Relaxed structures from a DFT study of these cases:
- Ag (Fm-3m)
- pseudomorphic Ag on Pt(111)

They can include metastable forms and reference structures, such as a clean host or a free molecule. Learned potentials proposed many of the starting structures, and made any amorphous part.

A clean slab (Pt8), relaxed in r2SCAN+rVV10 with the first 2 atoms held:
8
Lattice="2.7759 0 0 1.3879 2.404 0 0 0 37.9" pbc="T T F"
Pt 1.388 0.801 2
Pt 2.776 1.603 4.266
Pt 0 0 6.524
Pt 1.388 0.801 8.786
Pt 2.776 1.603 11.053
Pt 0 0 13.315
Pt 1.388 0.801 15.571
Pt 2.776 1.603 17.863

Whole layers (AgPt8), relaxed in r2SCAN+rVV10 with the first 2 atoms held:
9
Lattice="2.7759 0 0 1.3879 2.404 0 0 0 37.9" pbc="T T F"
Pt 1.388 0.801 2
Pt 2.776 1.603 4.266
Pt 0 0 6.521
Pt 1.387 0.801 8.779
Pt 2.775 1.602 11.044
Pt 4.162 2.403 13.308
Pt 1.386 0.8 15.579
Pt 2.774 1.602 17.885
Ag 4.163 2.403 20.244

Whole layers (AgPt8), relaxed in r2SCAN+rVV10 with the first 2 atoms held:
9
Lattice="2.7759 0 0 1.3879 2.404 0 0 0 37.9" pbc="T T F"
Pt 1.388 0.801 2
Pt 2.776 1.603 4.266
Pt 0.003 0.001 6.522
Pt 1.393 0.804 8.781
Pt 2.784 1.607 11.047
Pt 0.009 0.005 13.311
Pt 1.399 0.808 15.58
Pt 2.788 1.609 17.894
Ag 1.4 0.809 20.268

A clean slab (Pt8), relaxed in PBEsol with the first 2 atoms held:
8
Lattice="2.7707 0 0 1.3854 2.3995 0 0 0 37.8295" pbc="T T F"
Pt 1.385 0.8 1.996
Pt 2.771 1.6 4.259
Pt 0 0 6.509
Pt 1.385 0.8 8.765
Pt 2.771 1.6 11.027
Pt 0 0 13.283
Pt 1.385 0.8 15.534
Pt 2.771 1.6 17.81

Whole layers (AgPt8), relaxed in PBEsol with the first 2 atoms held:
9
Lattice="2.7707 0 0 1.3854 2.3995 0 0 0 37.8295" pbc="T T F"
Pt 1.385 0.8 1.996
Pt 2.771 1.6 4.259
Pt 0 0 6.508
Pt 1.386 0.8 8.763
Pt 2.771 1.6 11.024
Pt 0.001 0 13.284
Pt 1.386 0.8 15.547
Pt 2.771 1.6 17.838
Ag 0.001 0 20.179

A clean slab (Pt8), relaxed in rev-vdW-DF2 with the first 2 atoms held:
8
Lattice="2.7964 0 0 1.3982 2.4218 0 0 0 38.1801" pbc="T T F"
Pt 1.398 0.807 2.015
Pt 2.796 1.615 4.298
Pt 0 0 6.569
Pt 1.398 0.807 8.847
Pt 2.796 1.615 11.13
Pt 0 0 13.407
Pt 1.398 0.807 15.678
Pt 2.796 1.615 17.981

Whole layers (AgPt8), relaxed in rev-vdW-DF2 with the first 2 atoms held:
9
Lattice="2.7964 0 0 1.3982 2.4218 0 0 0 38.1801" pbc="T T F"
Pt 1.398 0.807 2.015
Pt 2.796 1.615 4.298
Pt 1.398 2.421 6.567
Pt 1.397 0.807 8.84
Pt 2.795 1.614 11.121
Pt 4.193 2.421 13.401
Pt 1.397 0.806 15.686
Pt 2.795 1.614 18.003
Ag 4.194 2.421 20.379

A clean slab (Pt8), relaxed in RPBE with the first 2 atoms held:
8
Lattice="2.8235 0 0 1.4117 2.4452 0 0 0 38.5496" pbc="T T F"
Pt 1.412 0.815 2.034
Pt 2.823 1.63 4.34
Pt 0 0 6.632
Pt 1.412 0.815 8.931
Pt 2.823 1.63 11.236
Pt 0 0 13.535
Pt 1.412 0.815 15.827
Pt 2.823 1.63 18.154

Whole layers (AgPt8), relaxed in RPBE with the first 2 atoms held:
9
Lattice="2.8235 0 0 1.4117 2.4452 0 0 0 38.5496" pbc="T T F"
Pt 1.412 0.815 2.034
Pt 2.823 1.63 4.34
Pt 0 0 6.632
Pt 1.412 0.815 8.929
Pt 2.824 1.631 11.234
Pt 0.001 0.001 13.537
Pt 1.412 0.816 15.845
Pt 2.824 1.631 18.186
Ag 0.001 0.001 20.608

Whole layers (Ag2Pt8), relaxed in r2SCAN+rVV10 with the first 2 atoms held:
10
Lattice="2.7759 0 0 1.3879 2.404 0 0 0 37.9" pbc="T T F"
Pt 1.388 0.801 2
Pt 2.776 1.603 4.266
Pt 0 0.001 6.521
Pt 1.389 0.803 8.781
Pt 2.778 1.606 11.046
Pt 0.003 0.004 13.312
Pt 1.392 0.807 15.586
Pt 2.78 1.609 17.888
Ag 0.005 0.007 20.241
Ag 1.393 0.808 22.656

Whole layers (Ag2Pt8), relaxed in r2SCAN+rVV10 with the first 2 atoms held:
10
Lattice="2.7759 0 0 1.3879 2.404 0 0 0 37.9" pbc="T T F"
Pt 1.388 0.801 2
Pt 2.776 1.603 4.266
Pt 0.001 0.001 6.522
Pt 1.389 0.804 8.781
Pt 2.778 1.606 11.046
Pt 0.004 0.005 13.312
Pt 1.393 0.808 15.586
Pt 2.781 1.609 17.888
Ag 0.005 0.007 20.244
Ag 2.78 1.609 22.664

Whole layers (Ag2Pt8), relaxed in PBEsol with the first 2 atoms held:
10
Lattice="2.7707 0 0 1.3854 2.3995 0 0 0 37.8295" pbc="T T F"
Pt 1.385 0.8 1.996
Pt 2.771 1.6 4.259
Pt 1.383 2.395 6.509
Pt 1.38 0.791 8.764
Pt 2.764 1.586 11.026
Pt 1.376 2.382 13.287
Pt 1.373 0.779 15.554
Pt 2.757 1.577 17.843
Ag 4.141 2.374 20.184
Ag 1.369 0.772 22.573

Whole layers (Ag2Pt8), relaxed in rev-vdW-DF2 with the first 2 atoms held:
10
Lattice="2.7964 0 0 1.3982 2.4218 0 0 0 38.1801" pbc="T T F"
Pt 1.398 0.807 2.015
Pt 2.796 1.615 4.298
Pt 0 0 6.569
Pt 1.399 0.808 8.845
Pt 2.797 1.616 11.127
Pt 0.002 0.002 13.41
Pt 1.4 0.81 15.698
Pt 2.799 1.617 18.013
Ag 0.002 0.003 20.38
Ag 1.401 0.811 22.816

Whole layers (Ag2Pt8), relaxed in RPBE with the first 2 atoms held:
10
Lattice="2.8235 0 0 1.4117 2.4452 0 0 0 38.5496" pbc="T T F"
Pt 1.412 0.815 2.034
Pt 2.823 1.63 4.34
Pt 0.001 0.001 6.631
Pt 1.413 0.816 8.928
Pt 2.825 1.631 11.232
Pt 0.001 0.001 13.535
Pt 1.412 0.815 15.845
Pt 2.824 1.63 18.184
Ag 0.001 0.001 20.596
Ag 1.413 0.817 23.125

Whole layers (Ag3Pt8), relaxed in r2SCAN+rVV10 with the first 2 atoms held:
11
Lattice="2.7759 0 0 1.3879 2.404 0 0 0 37.9" pbc="T T F"
Pt 1.388 0.801 2
Pt 2.776 1.603 4.266
Pt 1.394 2.403 6.523
Pt 1.4 0.8 8.783
Pt 2.794 1.601 11.051
Pt 1.411 2.401 13.316
Pt 1.415 0.797 15.59
Pt 2.807 1.597 17.893
Ag 1.423 2.398 20.251
Ag 1.427 0.794 22.651
Ag 2.818 1.594 25.078

Whole layers (Ag3Pt8), relaxed in r2SCAN+rVV10 with the first 2 atoms held:
11
Lattice="2.7759 0 0 1.3879 2.404 0 0 0 37.9" pbc="T T F"
Pt 1.388 0.801 2
Pt 2.776 1.603 4.266
Pt 1.39 2.403 6.522
Pt 1.393 0.799 8.78
Pt 2.782 1.599 11.046
Pt 1.393 2.399 13.31
Pt 1.392 0.796 15.583
Pt 2.779 1.597 17.885
Ag 1.39 2.398 20.242
Ag 1.39 0.795 22.643
Ag 1.39 2.397 25.075

Whole layers (Ag3Pt8), relaxed in PBEsol with the first 2 atoms held:
11
Lattice="2.7707 0 0 1.3854 2.3995 0 0 0 37.8295" pbc="T T F"
Pt 1.385 0.8 1.996
Pt 2.771 1.6 4.259
Pt 1.388 2.398 6.509
Pt 1.392 0.796 8.763
Pt 2.78 1.594 11.026
Pt 1.398 2.393 13.286
Pt 1.402 0.792 15.551
Pt 2.789 1.592 17.841
Ag 1.406 2.392 20.186
Ag 1.408 0.792 22.566
Ag 2.794 1.592 24.964

Whole layers (Ag3Pt8), relaxed in rev-vdW-DF2 with the first 2 atoms held:
11
Lattice="2.7964 0 0 1.3982 2.4218 0 0 0 38.1801" pbc="T T F"
Pt 1.398 0.807 2.015
Pt 2.796 1.615 4.298
Pt 2.796 0 6.569
Pt 1.397 0.808 8.845
Pt 2.794 1.615 11.128
Pt 2.793 0.001 13.409
Pt 1.394 0.808 15.696
Pt 2.792 1.616 18.01
Ag 2.791 0.001 20.383
Ag 1.392 0.809 22.8
Ag 2.79 1.616 25.247

Whole layers (Ag3Pt8), relaxed in RPBE with the first 2 atoms held:
11
Lattice="2.8235 0 0 1.4117 2.4452 0 0 0 38.5496" pbc="T T F"
Pt 1.412 0.815 2.034
Pt 2.823 1.63 4.34
Pt 2.815 0.002 6.633
Pt 1.392 0.82 8.93
Pt 2.795 1.637 11.236
Pt 2.786 0.009 13.54
Pt 1.365 0.826 15.849
Pt 2.771 1.642 18.188
Ag 2.764 0.013 20.608
Ag 1.345 0.83 23.104
Ag 2.752 1.645 25.646

Whole layers (AgPt8), relaxed in r2SCAN+rVV10 with the first 2 atoms held:
9
Lattice="2.7759 0 0 1.3879 2.404 0 0 0 37.9" pbc="T T F"
Pt 1.388 0.801 2
Pt 2.776 1.603 4.266
Pt 4.163 2.404 6.521
Pt 1.387 0.801 8.778
Pt 2.774 1.602 11.039
Pt 4.162 2.403 13.311
Pt 1.386 0.8 15.605
Ag 2.773 1.601 17.969
Pt 4.161 2.402 20.319

Whole layers (AgPt8), relaxed in r2SCAN+rVV10 with the first 2 atoms held:
9
Lattice="2.7759 0 0 1.3879 2.404 0 0 0 37.9" pbc="T T F"
Pt 1.388 0.801 2
Pt 2.776 1.603 4.266
Pt 2.774 0.002 6.52
Pt 1.384 0.805 8.777
Pt 2.77 1.607 11.038
Pt 2.768 0.006 13.309
Pt 1.38 0.808 15.603
Ag 2.767 1.609 17.973
Pt 1.379 0.808 20.331

Whole layers (AgPt8), relaxed in PBEsol with the first 2 atoms held:
9
Lattice="2.7707 0 0 1.3854 2.3995 0 0 0 37.8295" pbc="T T F"
Pt 1.385 0.8 1.996
Pt 2.771 1.6 4.259
Pt 0.002 0.001 6.509
Pt 1.39 0.802 8.762
Pt 2.777 1.603 11.02
Pt 0.008 0.004 13.286
Pt 1.395 0.804 15.569
Ag 2.781 1.605 17.918
Pt 0.011 0.005 20.249

Whole layers (AgPt8), relaxed in rev-vdW-DF2 with the first 2 atoms held:
9
Lattice="2.7964 0 0 1.3982 2.4218 0 0 0 38.1801" pbc="T T F"
Pt 1.398 0.807 2.015
Pt 2.796 1.615 4.298
Pt 0 0 6.569
Pt 1.398 0.807 8.843
Pt 2.796 1.614 11.121
Pt 1.398 2.421 13.409
Pt 1.398 0.807 15.716
Ag 2.796 1.614 18.093
Pt 4.194 2.421 20.456

Whole layers (AgPt8), relaxed in RPBE with the first 2 atoms held:
9
Lattice="2.8235 0 0 1.4117 2.4452 0 0 0 38.5496" pbc="T T F"
Pt 1.412 0.815 2.034
Pt 2.823 1.63 4.34
Pt 0 0 6.631
Pt 1.412 0.815 8.927
Pt 2.823 1.63 11.228
Pt 0 0 13.537
Pt 1.412 0.815 15.868
Ag 2.823 1.63 18.298
Pt 1.411 2.445 20.706
